Relaxed point defects in Ag2MgSiSe2S2 (C2)

Each is one defect in a periodic cell, named by the atoms that it adds and removes. Nearby atoms may have rearranged, and its site needn't be the most stable one. Unless it was free, the lattice is the bulk crystal's, which may come from another functional.

Al in place of one Mg atom (Ag12AlMg5S12Se12Si6, charge -1), relaxed in r2SCAN:
48
Lattice="3.9677 -8.3985 5.2504 3.9677 8.3985 5.2504 -5.1446 0 9.9821" pbc="T T T"
S 0.442 -1.32 2.01
Si -1.224 -0.109 2.657
Ag 1.446 3.031 3.627
Ag 1.476 -2.969 3.663
Se -0.493 1.242 4.358
Mg 3.774 -0.06 5.11
Mg 3.976 5.589 5.307
Se 1.918 -1.666 5.956
Se 1.902 4.161 5.985
Ag 0.011 0.008 6.641
S 4.238 -4.161 7.039
S -2.084 -1.367 7.032
S 4.013 1.44 7.002
Si 2.725 -2.89 7.732
Si 2.514 2.737 7.669
S 1.032 -4.047 8.414
S 0.812 1.629 8.354
Ag 5.667 0.307 8.743
Ag -1.348 2.93 8.807
Ag -1.215 -2.905 8.892
Se -3.395 1.26 9.195
Se 3.471 -1.412 9.356
Se 3.33 3.931 9.465
Mg 1.52 0.125 10.18
Mg 1.539 -5.548 10.304
Mg 1.486 5.532 10.331
Se -0.426 -1.402 10.946
Se -0.518 4.08 11.07
Se 6.022 1.135 11.38
Ag -2.631 0.024 11.474
Ag 3.896 -2.445 11.73
Ag 4.052 2.849 11.849
S 1.893 -3.937 12.194
S 1.837 1.567 12.194
Si 0.205 -2.722 12.725
Si 0.168 8.22 12.684
Si 0.119 2.71 12.787
S -1.448 -4.007 13.142
S -1.624 1.554 13.232
S 5.042 -1.346 13.702
Ag 2.871 -0.043 13.865
Al -1.743 -6.166 14.201
Se 0.76 -1.471 14.56
Se 0.738 3.884 14.667
Se 3.598 1.17 16.161
Ag 1.217 -2.897 16.866
Ag 1.315 2.373 16.969
S 2.467 -1.388 18.513

Al in place of one Mg atom (Ag12AlMg5S12Se12Si6, atomic moments summing to 0.5 μB), loosely relaxed in r2SCAN:
48
Lattice="3.9677 -8.3985 5.2504 3.9677 8.3985 5.2504 -5.1446 0 9.9821" pbc="T T T"
S 0.439 -1.312 1.959
Ag 1.459 2.805 3.614
Ag 1.432 -2.895 3.676
Se -0.597 1.231 4.274
Al 3.773 -5.568 5.122
Mg 3.967 -0.008 5.255
Se 2.001 -1.594 5.949
Se 2.035 4.036 5.937
Ag -0.028 0.031 6.573
S 4.329 -4.221 7
S -2.215 -1.192 7.013
S 4.305 1.516 7.18
Si 2.668 -2.943 7.659
Si 2.641 2.742 7.725
Si 2.699 8.264 7.798
S 0.998 -4.115 8.277
S 0.974 1.536 8.315
Ag -1.129 -2.764 8.7
Ag -1.174 2.85 8.73
Ag 5.403 0.088 8.947
Se -3.365 1.382 9.322
Se 3.41 -1.66 9.409
Se 3.261 4.064 9.485
Mg 1.488 0.001 10.188
Mg 1.431 -5.577 10.25
Mg 1.361 5.657 10.318
Se -0.487 -1.485 10.931
Se -0.518 4.023 11.027
Se 6.1 1.261 11.233
Ag -2.6 0.045 11.533
Ag 3.978 2.807 11.712
Ag 3.971 -2.771 11.807
S 1.835 -4.055 12.175
S 1.843 1.496 12.167
Si 0.172 -2.806 12.714
Si 0.162 2.691 12.757
S -1.506 -4.097 13.345
S -1.529 1.501 13.308
S 4.951 -1.317 13.604
Ag 2.854 0.041 13.975
Se 0.802 -1.549 14.533
Se 0.814 4.001 14.522
Mg -1.131 5.599 15.241
Se 3.409 1.296 16.259
Ag 1.359 -2.844 16.806
Ag 1.301 2.822 16.899
Si 4.008 -0.017 18.02
S 2.377 -1.279 18.564

Al in place of one Mg atom (Ag32AlMg15S32Se32Si16, charge +1), relaxed in r2SCAN:
128
Lattice="5.1446 11.198 -9.9821 -5.1446 11.198 9.9821 15.6523 0 -4.4724" pbc="T T T"
S 17.877 9.995 -11.467
Ag 15.704 11.229 -11.043
Se 13.654 9.622 -10.467
Mg 11.721 11.202 -9.706
Mg 18.167 8.408 -9.5
Se 9.764 9.642 -8.984
Se 16.294 12.421 -8.734
Se 16.254 6.743 -8.642
Ag 7.729 11.247 -8.413
Ag 14.214 8.417 -8.162
Ag 14.238 14.035 -8.165
S 5.585 9.939 -8.068
S 12.074 7.107 -7.801
S 12.116 12.71 -7.777
Si 3.941 11.164 -7.496
Si 10.398 8.315 -7.224
Si 10.441 13.908 -7.202
S 8.706 7.127 -6.671
S 8.759 12.71 -6.643
S 15.27 9.897 -6.413
S 15.271 15.523 -6.408
S 15.254 4.201 -6.284
Ag 6.562 8.42 -6.28
Ag 6.645 14.045 -6.304
Ag 13.091 5.576 -6.064
Ag 13.144 11.21 -6.025
Ag 13.139 16.833 -6.03
Se 4.476 6.856 -5.722
Se 4.554 12.467 -5.737
Se 11.008 4.034 -5.503
Se 11.066 9.621 -5.47
Se 11.082 15.233 -5.455
Mg 2.573 14.005 -4.989
Mg 9.085 5.62 -4.734
Mg 9.132 11.195 -4.711
Mg 9.139 16.803 -4.721
Se 7.156 4.034 -3.982
Se 7.178 9.634 -3.988
Se 7.186 15.238 -3.991
Se 13.811 1.35 -3.801
Se 13.7 6.813 -3.777
Se 13.71 12.422 -3.716
Se 13.711 18.043 -3.721
Ag 5.093 5.638 -3.433
Ag 5.093 11.203 -3.429
Ag 5.107 16.828 -3.433
Ag 11.604 2.835 -3.223
Ag 11.644 8.436 -3.154
Ag 11.649 19.634 -3.17
S 2.957 9.888 -3.093
Ag 11.651 14.025 -3.148
S 2.973 15.523 -3.075
S 2.979 4.276 -3.019
S 9.498 1.505 -2.816
S 9.508 7.115 -2.801
S 9.515 12.711 -2.783
S 9.52 18.319 -2.79
Si 1.291 11.106 -2.506
Si 1.295 16.724 -2.502
Si 1.319 5.466 -2.417
Si 7.827 2.719 -2.236
Si 7.826 8.315 -2.236
Si 7.827 13.908 -2.236
Si 7.827 19.51 -2.236
Si 14.335 5.468 -2.055
Si 14.359 16.723 -1.969
S 6.157 1.503 -1.657
S 6.145 7.116 -1.67
S 6.14 12.711 -1.689
S 6.135 18.32 -1.681
S 12.675 4.277 -1.452
S 12.698 9.889 -1.378
S 12.681 15.524 -1.395
Ag 4.053 2.832 -1.25
Ag 4.007 8.434 -1.317
Ag 4.003 14.023 -1.322
Ag 4.005 19.633 -1.301
Ag 10.559 5.637 -1.038
Ag 10.559 11.2 -1.044
Ag 10.545 16.827 -1.037
Se 1.943 12.421 -0.754
Se 1.842 1.351 -0.673
Se 1.953 6.811 -0.694
Se 1.942 18.043 -0.75
Se 8.496 4.034 -0.49
Se 8.474 9.634 -0.483
Se 8.467 15.238 -0.481
Al 0.001 2.815 0
Mg 0.001 8.409 0
Mg 0 14.004 0.001
Mg 0 19.601 0.001
Mg 6.521 11.195 0.239
Mg 6.516 16.803 0.25
Mg 6.566 5.62 0.262
Se 4.645 4.032 1.031
Se 4.587 9.621 0.999
Se 4.572 15.233 0.984
Se 11.177 6.856 1.251
Se 11.102 12.464 1.264
Ag 2.565 5.576 1.593
Ag 2.51 11.211 1.555
Ag 2.516 16.832 1.559
S 0.4 4.204 1.811
Ag 9.091 8.42 1.809
Ag 9.013 14.04 1.828
S 0.384 9.896 1.941
S 0.383 15.522 1.936
S 6.948 7.125 2.199
S 6.896 12.71 2.171
Si -1.289 11.106 2.507
Si 5.214 13.909 2.731
Si 5.257 8.314 2.751
Si 11.715 11.163 3.025
S 3.58 7.107 3.33
S 3.539 12.711 3.306
S 10.07 9.939 3.596
Ag 1.441 8.419 3.69
Ag 1.415 14.033 3.692
Ag 7.925 11.245 3.939
Se -0.6 6.744 4.17
Se -0.641 12.422 4.262
Se 5.89 9.641 4.512
Mg -2.514 8.408 5.029
Mg -2.572 14.005 4.991
Mg 3.934 11.203 5.234
Se 2.003 9.623 5.996
Ag -0.049 11.228 6.568
S -2.222 9.994 6.996
